Relaxed structures: Pm-3m KMgH3(100) on Fm-3m NaCl(100)

2 cells of KMgH3(100) on 2 of NaCl(100), with [01-1] along [001]; the film is strained by −1.2% and −1.2% in the plane and +0.7% along its normal. The learned potential PET-MAD placed the film on the substrate, for up to three pairs of terminations. DFT then relaxed up to 6 Å on each side of the interface, with the rest of the substrate held and the rest of the film rigid, and the same atoms of each slab alone.

The interface (14 Cl, 30 H, 10 K, 10 Mg and 14 Na atoms), relaxed in r2SCAN+rVV10:
78
Lattice="3.9255 3.9255 0 -3.9255 3.9255 0 0 0 53.76" pbc="T T F"
Cl -1.96 1.96 7.074
Cl -1.96 5.886 7.074
Na -3.922 3.925 7.18
Na 0.003 3.925 7.18
Na -1.952 1.968 9.888
Cl -3.923 3.925 9.919
Cl 0.002 3.925 9.919
Na -1.952 5.893 9.888
Na 0 0 12.686
Cl -1.963 1.963 12.686
Cl 1.963 1.963 12.686
Na 0 3.926 12.686
Cl 0 0 15.462
Na -1.963 1.963 15.462
Na 1.963 1.963 15.462
Cl 0 3.926 15.462
Na 0 0 18.237
Cl -1.963 1.963 18.237
Cl 1.963 1.963 18.237
Na 0 3.926 18.237
Cl -3.907 3.927 20.963
Na -1.938 5.885 20.985
Na -1.944 1.965 21.058
Cl 0.025 3.922 21.08
Na -3.886 3.941 23.601
Cl -1.903 5.873 23.773
Cl -1.92 1.977 23.887
Na 0.077 3.906 24.113
H 0.249 3.948 26.566
K -1.674 5.937 26.732
Mg 0.285 3.964 28.489
H 2.305 3.926 28.63
H 0.253 5.978 28.637
H 0.341 1.954 28.65
H -1.719 4.014 28.656
Mg -3.63 3.966 28.872
K -1.667 2.003 30.625
H 0.299 3.968 30.631
H -3.632 3.964 30.741
K -1.667 5.929 30.669
H 0.297 2.003 32.681
Mg -3.629 3.966 32.681
H -1.666 3.966 32.681
Mg 0.297 3.966 32.681
H 2.26 3.966 32.681
H 0.297 5.929 32.681
K -1.666 2.003 34.681
H -3.629 3.966 34.681
H 0.297 3.966 34.681
K -1.666 5.929 34.681
H 0.297 2.003 36.682
Mg -3.629 3.966 36.682
H -1.666 3.966 36.682
Mg 0.297 3.966 36.682
H 2.26 3.966 36.682
H 0.297 5.929 36.682
K -1.666 2.003 38.682
H -3.629 3.966 38.682
H 0.297 3.966 38.682
K -1.666 5.929 38.682
H 0.297 2.003 40.683
Mg -3.629 3.966 40.683
H -1.666 3.966 40.683
Mg 0.297 3.966 40.683
H 2.26 3.966 40.683
H 0.297 5.929 40.683
H 0.294 3.966 42.608
K -1.665 2.002 42.688
H -3.632 3.964 42.715
K -1.67 5.927 42.721
Mg 0.296 3.964 44.474
H 0.251 2.055 44.683
H -1.613 3.92 44.687
H 2.201 4.012 44.686
H 0.341 5.873 44.684
Mg -3.63 3.962 44.843
K -1.665 2.002 46.676
H -3.633 3.959 46.732

The strained slab of Pm-3m KMgH3(100) alone (30 H, 10 K and 10 Mg atoms), relaxed in r2SCAN+rVV10:
50
Lattice="3.9255 3.9255 0 -3.9255 3.9255 0 0 0 33.6" pbc="T T F"
H 0.313 3.962 6.728
K -1.644 5.931 6.789
Mg 0.317 3.967 8.625
H 0.365 1.951 8.763
H 2.335 3.919 8.763
H -1.699 4.016 8.763
H 0.27 5.984 8.764
Mg -3.608 3.967 9.004
K -1.646 2.005 10.749
H 0.317 3.968 10.748
K -1.645 5.931 10.787
H -3.608 3.968 10.865
H 0.318 2.006 12.796
Mg -3.607 3.969 12.796
H -1.645 3.969 12.796
Mg 0.318 3.969 12.796
H 2.281 3.969 12.796
H 0.318 5.932 12.796
K -1.645 2.006 14.796
H -3.607 3.969 14.796
H 0.318 3.969 14.796
K -1.645 5.932 14.796
H 0.318 2.006 16.797
Mg -3.607 3.969 16.797
H -1.645 3.969 16.797
Mg 0.318 3.969 16.797
H 2.281 3.969 16.797
H 0.318 5.932 16.797
K -1.645 2.006 18.797
H -3.607 3.969 18.797
H 0.318 3.969 18.797
K -1.645 5.932 18.797
H 0.318 2.006 20.798
Mg -3.607 3.969 20.798
H -1.645 3.969 20.798
Mg 0.318 3.969 20.798
H 2.281 3.969 20.798
H 0.318 5.932 20.798
H 0.315 3.968 22.723
K -1.644 2.005 22.803
H -3.611 3.967 22.83
K -1.648 5.93 22.836
Mg 0.318 3.967 24.589
H 0.273 2.058 24.798
H -1.592 3.923 24.802
H 2.223 4.015 24.801
H 0.363 5.876 24.799
Mg -3.608 3.965 24.958
K -1.644 2.004 26.791
H -3.612 3.962 26.847
